Relaxed structures from a DFT study of Sn on Sb's site at the coherent twin boundary on (111) in GaSb (F-43m)

They can include metastable forms and reference structures, such as a clean host or a free molecule. Learned potentials proposed many of the starting structures, and made any amorphous part.

A guest at one site (Ga120Sb119Sn, charge -1), relaxed in r2SCAN:
240
Lattice="13.009 -7.5107 0 0 15.0215 0 0 0 35.4334" pbc="T T T"
Ga 0.001 0.001 0.037
Sb 6.508 -3.757 2.643
Sn 0 0.001 2.641
Sb 8.673 0 2.64
Sb 6.502 3.754 2.643
Sb 0 7.515 2.643
Sb 4.336 7.511 2.64
Sb 10.855 -3.749 2.65
Sb 4.335 -0.014 2.651
Sb 2.155 3.762 2.65
Sb 10.829 3.764 2.65
Sb 8.674 7.497 2.65
Sb 2.18 11.275 2.65
Ga 8.683 -5.012 3.508
Ga 2.126 -1.226 3.501
Ga 6.509 -1.249 3.513
Ga 10.839 -1.25 3.513
Ga 0.001 2.456 3.503
Ga 4.328 2.5 3.508
Ga 8.674 2.5 3.513
Ga 2.172 6.262 3.513
Ga 6.502 6.262 3.513
Ga 10.884 6.284 3.501
Ga 0.001 10.026 3.508
Ga 4.337 10.012 3.513
Sb 8.678 -5.009 6.169
Sb 2.181 -1.258 6.164
Sb 6.504 -1.255 6.172
Sb 10.844 -1.25 6.172
Sb 0 2.519 6.165
Sb 4.331 2.501 6.17
Sb 8.67 2.506 6.172
Sb 2.166 6.261 6.173
Sb 6.505 6.256 6.172
Sb 10.829 6.252 6.163
Sb 0 10.021 6.17
Sb 4.339 10.017 6.172
Ga 10.853 -6.264 7.049
Ga 2.158 1.246 7.05
Ga 4.335 -2.501 7.069
Ga 8.675 -2.504 7.055
Ga 6.503 1.252 7.054
Ga 10.842 1.255 7.054
Ga 0.001 5.006 7.069
Ga 4.335 5.007 7.055
Ga 8.676 5.009 7.069
Ga 2.169 8.766 7.054
Ga 6.508 8.762 7.054
Ga 0.001 12.532 7.05
Sb 10.841 -6.259 9.729
Sb 4.34 -2.506 9.743
Sb 8.674 -2.504 9.733
Sb 2.167 1.252 9.729
Sb 6.503 1.251 9.733
Sb 10.84 1.254 9.733
Sb 0 5.013 9.743
Sb 4.334 5.007 9.733
Sb 8.668 5.005 9.743
Sb 2.168 8.764 9.733
Sb 6.505 8.762 9.733
Sb 0 12.519 9.729
Ga 8.674 -5.009 10.62
Ga 2.167 -1.252 10.619
Ga 6.507 -1.252 10.624
Ga 10.838 -1.249 10.624
Ga -0.001 2.503 10.619
Ga 4.333 2.502 10.62
Ga 8.67 2.501 10.624
Ga 2.169 6.262 10.624
Ga 6.501 6.259 10.624
Ga 10.84 6.259 10.619
Ga -0.001 10.017 10.62
Ga 4.337 10.011 10.624
Sb 8.673 -5.007 13.275
Sb 2.168 -1.251 13.275
Sb 6.506 -1.25 13.278
Sb 10.84 -1.25 13.279
Sb 0 2.504 13.275
Sb 4.336 2.504 13.275
Sb 8.673 2.502 13.279
Sb 2.17 6.26 13.279
Sb 6.503 6.26 13.278
Sb 10.842 6.26 13.275
Sb 0 10.015 13.275
Sb 4.337 10.013 13.278
Ga 6.505 -3.755 14.16
Ga 10.841 -3.756 14.159
Ga 0 0 14.16
Ga 4.336 0 14.159
Ga 8.672 0 14.165
Ga 2.168 3.755 14.159
Ga 6.504 3.755 14.16
Ga 10.841 3.756 14.159
Ga 0 7.511 14.16
Ga 4.336 7.511 14.165
Ga 8.673 7.511 14.159
Ga 2.168 11.267 14.159
Sb 6.505 -3.755 16.817
Sb 10.841 -3.755 16.816
Sb 0 0 16.817
Sb 4.337 0 16.816
Sb 8.673 0 16.821
Sb 2.168 3.755 16.816
Sb 6.505 3.756 16.817
Sb 10.841 3.756 16.816
Sb 0 7.511 16.817
Sb 4.337 7.511 16.821
Sb 8.673 7.511 16.816
Sb 2.168 11.266 16.816
Ga 10.841 -6.259 17.703
Ga 4.336 -2.504 17.702
Ga 8.673 -2.504 17.703
Ga 2.168 1.252 17.703
Ga 6.503 1.252 17.703
Ga 10.841 1.252 17.703
Ga 0 5.007 17.703
Ga 4.336 5.006 17.703
Ga 8.673 5.007 17.703
Ga 2.167 8.763 17.703
Ga 6.505 8.763 17.703
Ga 0 12.518 17.703
Sb 10.841 -6.259 20.358
Sb 4.337 -2.504 20.358
Sb 8.673 -2.504 20.358
Sb 2.169 1.252 20.358
Sb 6.504 1.252 20.358
Sb 10.842 1.252 20.358
Sb 0 5.007 20.358
Sb 4.337 5.007 20.358
Sb 8.673 5.007 20.358
Sb 2.168 8.763 20.358
Sb 6.505 8.763 20.358
Sb 0 12.518 20.358
Ga 8.673 -5.008 21.246
Ga 2.168 -1.252 21.244
Ga 6.505 -1.252 21.244
Ga 10.84 -1.252 21.244
Ga 0 2.503 21.245
Ga 4.336 2.503 21.246
Ga 8.673 2.503 21.244
Ga 2.168 6.259 21.244
Ga 6.504 6.259 21.244
Ga 10.841 6.259 21.244
Ga 0 10.014 21.246
Ga 4.336 10.014 21.244
Sb 8.673 -5.007 23.898
Sb 2.169 -1.252 23.897
Sb 6.505 -1.251 23.896
Sb 10.841 -1.252 23.896
Sb 0.001 2.503 23.897
Sb 4.337 2.504 23.898
Sb 8.674 2.503 23.896
Sb 2.169 6.259 23.896
Sb 6.505 6.26 23.896
Sb 10.842 6.259 23.897
Sb 0.001 10.014 23.898
Sb 4.336 10.014 23.896
Ga 6.503 -3.755 24.787
Ga 10.841 -3.756 24.789
Ga 0 0 24.79
Ga 4.336 -0.001 24.789
Ga 8.673 0 24.789
Ga 2.168 3.755 24.789
Ga 6.506 3.756 24.787
Ga 10.841 3.755 24.789
Ga 0 7.508 24.787
Ga 4.336 7.51 24.789
Ga 8.673 7.51 24.789
Ga 2.168 11.266 24.789
Sb 6.502 -3.753 27.456
Sb 10.842 -3.756 27.458
Sb 0.001 0 27.46
Sb 4.337 0.001 27.458
Sb 8.674 0 27.46
Sb 2.17 3.755 27.458
Sb 6.509 3.758 27.456
Sb 10.843 3.755 27.458
Sb 0.001 7.506 27.456
Sb 4.337 7.511 27.46
Sb 8.674 7.511 27.458
Sb 2.169 11.266 27.458
Ga 8.67 -5.004 28.345
Ga 4.342 2.507 28.345
Ga 0.002 10.01 28.345
Ga 2.17 -1.252 28.353
Ga 6.505 -1.251 28.352
Ga 10.842 -1.253 28.352
Ga 0.002 2.504 28.353
Ga 8.676 2.504 28.352
Ga 2.17 6.258 28.352
Ga 6.507 6.26 28.352
Ga 10.842 6.259 28.353
Ga 4.337 10.015 28.352
Sb 8.668 -5.005 30.991
Sb 2.166 -1.251 31.001
Sb 6.503 -1.251 31.001
Sb 10.841 -1.254 31.001
Sb 0 2.5 31.001
Sb 4.342 2.506 30.991
Sb 8.675 2.505 31.001
Sb 2.168 6.256 31.001
Sb 6.507 6.26 31.001
Sb 10.844 6.26 31
Sb 0 10.008 30.991
Sb 4.335 10.015 31.001
Ga 10.832 -6.254 31.885
Ga 4.334 -2.502 31.89
Ga 8.671 -2.504 31.887
Ga 10.843 1.25 31.887
Ga 2.178 1.257 31.885
Ga 6.506 1.254 31.887
Ga 0.001 5.003 31.891
Ga 4.339 5.007 31.887
Ga 8.677 5.009 31.89
Ga 2.167 8.761 31.887
Ga 6.504 8.765 31.887
Ga 0.001 12.507 31.885
Sb 10.853 -6.266 34.527
Sb 4.331 -2.5 34.542
Sb 8.675 -2.506 34.539
Sb 2.157 1.245 34.527
Sb 6.501 1.251 34.539
Sb 10.843 1.255 34.539
Sb 0 5.001 34.543
Sb 4.335 5.005 34.539
Sb 8.679 5.011 34.543
Sb 2.167 8.766 34.539
Sb 6.508 8.762 34.539
Sb 0 12.532 34.527
Ga 6.501 -3.753 35.421
Ga 10.84 -3.767 35.429
Ga 4.327 0.008 35.429
Ga 8.673 0 35.418
Ga 2.171 3.743 35.429
Ga 6.51 3.758 35.421
Ga 10.853 3.76 35.429
Ga 0.001 7.506 35.421
Ga 4.337 7.511 35.418
Ga 8.683 7.519 35.429
Ga 2.157 11.271 35.429

A guest at one site (Ga120Sb119Sn, charge -1), relaxed in r2SCAN:
240
Lattice="13.009 -7.5107 0 0 15.0215 0 0 0 35.4334" pbc="T T T"
Sb 6.505 -3.755 2.643
Sb 10.842 -3.755 2.643
Sb 0.001 0 2.643
Sb 4.337 0 2.643
Sb 8.673 0 2.64
Sb 2.169 3.756 2.643
Sb 6.506 3.756 2.643
Sb 10.842 3.756 2.643
Sb 0.001 7.511 2.643
Sb 4.337 7.511 2.64
Sb 8.674 7.511 2.643
Sb 2.169 11.267 2.643
Ga 8.673 -5.006 3.53
Ga 2.169 -1.251 3.531
Ga 6.507 -1.25 3.529
Ga 10.841 -1.251 3.529
Ga 0.001 2.504 3.531
Ga 4.338 2.504 3.53
Ga 8.674 2.503 3.529
Ga 2.17 6.26 3.529
Ga 6.505 6.26 3.529
Ga 10.842 6.26 3.531
Ga 0.001 10.014 3.53
Ga 4.337 10.014 3.529
Sb 8.673 -5.007 6.181
Sb 2.169 -1.252 6.182
Sb 6.507 -1.251 6.179
Sb 10.84 -1.25 6.179
Sb 0 2.504 6.182
Sb 4.337 2.504 6.181
Sb 8.673 2.502 6.179
Sb 2.17 6.26 6.179
Sb 6.503 6.26 6.179
Sb 10.841 6.259 6.182
Sb 0.001 10.014 6.181
Sb 4.337 10.012 6.179
Ga 10.841 -6.258 7.076
Ga 4.341 -2.505 7.067
Ga 8.674 -2.504 7.075
Ga 2.17 1.253 7.076
Ga 6.505 1.252 7.075
Ga 10.842 1.253 7.075
Ga 0.001 5.011 7.067
Ga 4.337 5.007 7.075
Ga 8.671 5.006 7.068
Ga 2.169 8.764 7.075
Ga 6.506 8.763 7.075
Ga 0.001 12.518 7.076
Sb 10.843 -6.261 9.744
Sb 4.342 -2.507 9.734
Sb 8.675 -2.505 9.744
Sb 2.165 1.25 9.743
Sb 6.502 1.25 9.744
Sb 10.84 1.254 9.744
Sb 0 5.013 9.734
Sb 4.334 5.006 9.744
Sb 8.667 5.003 9.734
Sb 2.168 8.764 9.744
Sb 6.506 8.761 9.744
Sb 0 12.52 9.743
Ga 2.177 -1.258 10.632
Ga 6.504 -1.255 10.635
Ga 10.842 -1.251 10.635
Ga -0.001 2.514 10.632
Ga 4.332 2.501 10.637
Ga 8.669 2.503 10.634
Ga 2.165 6.26 10.634
Ga 6.502 6.256 10.634
Ga 10.83 6.252 10.632
Ga -0.001 10.017 10.637
Ga 4.338 10.014 10.635
Ga 8.675 10.012 10.638
Sb 8.679 -5.011 13.287
Sb 6.501 -1.252 13.284
Sb 10.842 -1.255 13.284
Sb 2.156 -1.245 13.272
Sb 0 2.489 13.272
Sb 4.33 2.5 13.287
Sb 8.675 2.506 13.284
Sb 2.167 6.256 13.284
Sb 6.508 6.259 13.284
Sb 10.852 6.266 13.272
Sb 0 10.021 13.287
Sb 4.335 10.017 13.284
Ga 6.508 -3.759 14.165
Ga 10.852 -3.761 14.173
Ga 4.326 -0.008 14.173
Ga 8.672 0 14.162
Ga 2.156 3.751 14.173
Ga 6.5 3.752 14.165
Ga 10.839 3.767 14.173
Ga -0.001 7.515 14.165
Ga 4.336 7.51 14.162
Ga 8.682 7.502 14.173
Ga 2.169 11.278 14.173
Ga -0.001 15.02 14.215
Sb 6.501 -3.754 16.82
Sb 10.828 -3.764 16.828
Sn -0.001 0 16.818
Sb 4.335 0.014 16.828
Sb 8.673 0 16.817
Sb 2.179 3.747 16.828
Sb 10.853 3.749 16.828
Sb 6.507 3.757 16.82
Sb 0 7.507 16.82
Sb 4.336 7.511 16.817
Sb 8.674 7.525 16.828
Sb 2.154 11.261 16.828
Ga 10.883 -6.284 17.68
Ga 4.326 -2.499 17.686
Ga 8.672 -2.5 17.691
Ga 2.125 1.226 17.679
Ga 6.507 1.249 17.691
Ga 10.837 1.249 17.691
Ga -0.001 4.996 17.686
Ga 4.335 5.011 17.691
Ga 8.68 5.011 17.685
Ga 13.007 5.056 17.68
Ga 2.171 8.761 17.691
Ga 6.5 8.76 17.691
Sb 10.828 -6.252 20.344
Sb 4.33 -2.501 20.348
Sb 2.179 1.259 20.343
Sb 0 5.001 20.348
Sb 8.677 5.01 20.348
Sb 0 12.503 20.344
Sb 8.67 -2.505 20.352
Sb 6.504 1.254 20.351
Sb 10.843 1.251 20.352
Sb 4.338 5.005 20.352
Sb 2.165 8.761 20.352
Sb 6.504 8.765 20.352
Ga 8.673 -5.009 21.243
Ga 13.008 -5.02 21.225
Ga 6.501 -1.252 21.229
Ga 10.841 -1.255 21.23
Ga 2.156 -1.246 21.225
Ga 4.333 2.502 21.242
Ga 8.673 2.505 21.229
Ga 2.166 6.256 21.229
Ga 6.506 6.259 21.229
Ga 10.851 6.264 21.225
Ga -0.001 10.016 21.243
Ga 4.334 10.016 21.23
Sb 8.667 -5.004 23.898
Sb 2.167 -1.251 23.885
Sb 6.503 -1.251 23.888
Sb 10.841 -1.254 23.889
Sb 0 2.503 23.885
Sb 4.341 2.507 23.897
Sb 8.674 2.504 23.888
Sb 2.168 6.257 23.888
Sb 6.506 6.26 23.888
Sb 10.841 6.259 23.885
Sb 0 10.008 23.898
Sb 4.335 10.015 23.889
Ga 6.5 -3.753 24.782
Ga 10.841 -3.758 24.777
Ga -0.001 0 24.775
Ga 4.333 0 24.777
Ga 8.672 0 24.775
Ga 2.167 3.753 24.777
Ga 6.508 3.757 24.782
Ga 10.841 3.757 24.777
Ga -0.001 7.506 24.782
Ga 4.336 7.51 24.775
Ga 8.674 7.51 24.777
Ga 2.166 11.267 24.777
Sb 6.503 -3.753 27.457
Sb 10.842 -3.755 27.453
Sb 0.001 0.001 27.452
Sb 4.337 0 27.453
Sb 8.674 0.001 27.452
Sb 2.169 3.756 27.453
Sb 6.508 3.757 27.457
Sb 10.842 3.756 27.453
Sb 0.001 7.509 27.457
Sb 4.337 7.511 27.452
Sb 8.674 7.511 27.453
Sb 2.169 11.267 27.453
Ga 8.674 -5.006 28.341
Ga 2.169 -1.251 28.341
Ga 10.841 -1.252 28.343
Ga 6.506 -1.249 28.343
Ga 0.001 2.504 28.342
Ga 4.338 2.505 28.34
Ga 8.675 2.504 28.343
Ga 2.171 6.259 28.343
Ga 6.506 6.261 28.343
Ga 10.843 6.26 28.342
Ga 0.001 10.015 28.34
Ga 4.336 10.015 28.343
Sb 8.673 -5.007 30.994
Sb 2.168 -1.251 30.995
Sb 6.505 -1.251 30.996
Sb 10.841 -1.252 30.996
Sb 0 2.504 30.995
Sb 4.337 2.504 30.994
Sb 8.674 2.503 30.996
Sb 2.169 6.259 30.996
Sb 6.505 6.26 30.996
Sb 10.842 6.259 30.995
Sb 0 10.015 30.994
Sb 4.336 10.014 30.996
Ga 10.842 -6.258 31.88
Ga 4.337 -2.503 31.88
Ga 8.673 -2.504 31.881
Ga 2.169 1.252 31.88
Ga 6.505 1.253 31.881
Ga 10.842 1.253 31.881
Ga 0.001 5.007 31.88
Ga 4.338 5.007 31.881
Ga 8.674 5.008 31.88
Ga 2.168 8.763 31.881
Ga 6.506 8.764 31.881
Ga 0.001 12.518 31.88
Sb 10.841 -6.259 34.536
Sb 4.337 -2.503 34.535
Sb 8.673 -2.504 34.536
Sb 2.169 1.252 34.535
Sb 6.505 1.252 34.536
Sb 10.842 1.252 34.536
Sb 0.001 5.007 34.535
Sb 4.337 5.007 34.536
Sb 8.674 5.008 34.535
Sb 2.168 8.763 34.536
Sb 6.506 8.763 34.536
Sb 0.001 12.518 34.536
Ga 6.505 -3.755 35.423
Ga 10.842 -3.755 35.423
Ga 0.001 0.001 35.422
Ga 4.337 0.001 35.423
Ga 8.674 0.001 35.42
Ga 2.169 3.756 35.423
Ga 6.506 3.756 35.423
Ga 10.842 3.756 35.423
Ga 0.001 7.511 35.423
Ga 4.337 7.511 35.42
Ga 8.674 7.511 35.423
Ga 2.169 11.267 35.423
